Relaxed structures from a DFT study of SiCH3 adsorbed on Co/Si-terminated CoSi2(110)

They can include metastable forms and reference structures, such as a clean host or a free molecule. Learned potentials proposed many of the starting structures, and made any amorphous part.

A slab (CCo30H3Si61), relaxed in rev-vdW-DF2 with the first 54 atoms held:
95
Lattice="11.3475 0 0 -3.7825 10.6985 0 0 0 25" pbc="T T F"
Co 0 0 6
Si 6.935 0.446 6
Si 9.456 1.337 6
Co 5.043 1.783 6
Si 0.63 2.229 6
Si 3.152 3.12 6
Co -1.261 3.566 6
Si 5.674 4.012 6
Si 8.195 4.904 6
Co 3.783 5.349 6
Si -0.63 5.795 6
Si 1.891 6.687 6
Co -2.522 7.132 6
Si 4.413 7.578 6
Si 6.935 8.47 6
Co 2.522 8.915 6
Si -1.891 9.361 6
Si 0.63 10.253 6
Si 1.261 0.446 7.891
Co 8.195 0.892 7.891
Si 3.783 1.337 7.891
Si 6.304 2.229 7.891
Co 1.891 2.675 7.891
Si 8.826 3.12 7.891
Si 0 4.012 7.891
Co 6.935 4.458 7.891
Si 2.522 4.904 7.891
Si 5.043 5.795 7.891
Co 0.63 6.241 7.891
Si 7.565 6.687 7.891
Si -1.261 7.578 7.891
Co 5.674 8.024 7.891
Si 1.261 8.47 7.891
Si 3.782 9.361 7.891
Co -0.63 9.807 7.891
Si 6.304 10.253 7.891
Co 0 0 9.783
Si 6.935 0.446 9.783
Si 9.456 1.337 9.783
Co 5.043 1.783 9.783
Si 0.63 2.229 9.783
Si 3.152 3.12 9.783
Co -1.261 3.566 9.783
Si 5.674 4.012 9.783
Si 8.195 4.904 9.783
Co 3.783 5.349 9.783
Si -0.63 5.795 9.783
Si 1.891 6.687 9.783
Co -2.522 7.132 9.783
Si 4.413 7.578 9.783
Si 6.935 8.47 9.783
Co 2.522 8.915 9.783
Si -1.891 9.361 9.783
Si 0.63 10.253 9.783
Si 1.305 0.464 11.621
Si 3.738 1.318 11.621
Co 1.88 2.71 11.608
Co 0.63 6.241 11.639
Co -0.619 9.77 11.608
Si 6.235 2.19 11.734
Si 8.839 3.126 11.693
Si -0.021 4.034 11.664
Co 6.895 4.414 11.713
Si 2.529 4.932 11.666
Si 5.038 5.814 11.692
Si 7.57 6.668 11.692
Si -1.268 7.55 11.666
Co 5.713 8.068 11.713
Si 1.282 8.447 11.663
Si 3.769 9.357 11.693
Si 6.373 10.292 11.733
Co 8.195 0.892 11.788
Si 6.722 0.419 13.485
Si 9.669 1.366 13.483
Si 5.522 3.9 13.498
Si 8.253 4.911 13.487
Si 4.356 7.572 13.487
Si 7.086 8.583 13.498
Co 0.315 0.12 13.624
Co 4.726 1.665 13.625
Si 0.711 2.386 13.594
Si 3.012 3.196 13.584
Co -1.231 3.598 13.567
Co 3.76 5.363 13.558
Si -0.581 5.819 13.561
Si 1.841 6.664 13.56
Co -2.5 7.12 13.558
Co 2.492 8.885 13.566
Si -1.751 9.288 13.585
Si 0.551 10.097 13.591
Si 2.523 0.888 14.722
C 2.521 0.894 16.61
H 1.78 0.177 16.992
H 3.514 0.617 16.993
H 2.266 1.897 16.983

A slab (CCo30H3Si61), relaxed in rev-vdW-DF2 with the first 54 atoms held:
95
Lattice="11.3475 0 0 -3.7825 10.6985 0 0 0 25" pbc="T T F"
Co 0 0 6
Si 6.935 0.446 6
Si 9.456 1.337 6
Co 5.043 1.783 6
Si 0.63 2.229 6
Si 3.152 3.12 6
Co -1.261 3.566 6
Si 5.674 4.012 6
Si 8.195 4.904 6
Co 3.783 5.349 6
Si -0.63 5.795 6
Si 1.891 6.687 6
Co -2.522 7.132 6
Si 4.413 7.578 6
Si 6.935 8.47 6
Co 2.522 8.915 6
Si -1.891 9.361 6
Si 0.63 10.253 6
Si 1.261 0.446 7.891
Co 8.195 0.892 7.891
Si 3.783 1.337 7.891
Si 6.304 2.229 7.891
Co 1.891 2.675 7.891
Si 8.826 3.12 7.891
Si 0 4.012 7.891
Co 6.935 4.458 7.891
Si 2.522 4.904 7.891
Si 5.043 5.795 7.891
Co 0.63 6.241 7.891
Si 7.565 6.687 7.891
Si -1.261 7.578 7.891
Co 5.674 8.024 7.891
Si 1.261 8.47 7.891
Si 3.782 9.361 7.891
Co -0.63 9.807 7.891
Si 6.304 10.253 7.891
Co 0 0 9.783
Si 6.935 0.446 9.783
Si 9.456 1.337 9.783
Co 5.043 1.783 9.783
Si 0.63 2.229 9.783
Si 3.152 3.12 9.783
Co -1.261 3.566 9.783
Si 5.674 4.012 9.783
Si 8.195 4.904 9.783
Co 3.783 5.349 9.783
Si -0.63 5.795 9.783
Si 1.891 6.687 9.783
Co -2.522 7.132 9.783
Si 4.413 7.578 9.783
Si 6.935 8.47 9.783
Co 2.522 8.915 9.783
Si -1.891 9.361 9.783
Si 0.63 10.253 9.783
Co 8.192 0.896 11.646
Co 1.888 2.669 11.621
Co 6.938 4.463 11.621
Co 0.633 6.236 11.646
Co 5.675 8.011 11.645
Co -0.632 9.82 11.645
Si 1.232 0.443 11.705
Si 3.799 1.351 11.706
Si 6.285 2.235 11.704
Si 8.837 3.132 11.694
Si -0.012 4.001 11.694
Si 2.54 4.898 11.703
Si 5.026 5.782 11.707
Si 7.594 6.689 11.705
Si -1.26 7.584 11.697
Si 1.264 8.475 11.689
Si 3.779 9.356 11.689
Si 6.303 10.247 11.697
Si 6.893 0.471 13.523
Si 9.434 1.33 13.534
Si -0.609 5.803 13.534
Si 1.932 6.662 13.523
Si 4.401 7.538 13.529
Si 6.92 8.449 13.532
Co 2.521 8.915 13.55
Si -1.878 9.381 13.532
Si 0.641 10.292 13.529
Co 5.024 1.844 13.624
Si 0.612 2.215 13.583
Si 2.897 3.027 13.579
Co -1.261 3.566 13.559
Si 5.931 4.107 13.58
Si 8.215 4.918 13.583
Co 3.8 5.287 13.624
Co -2.496 7.152 13.577
Co 7.539 10.678 13.577
Si 4.415 3.567 15.167
C 4.408 3.563 17.043
H 5.193 2.895 17.421
H 3.429 3.203 17.392
H 4.573 4.581 17.422
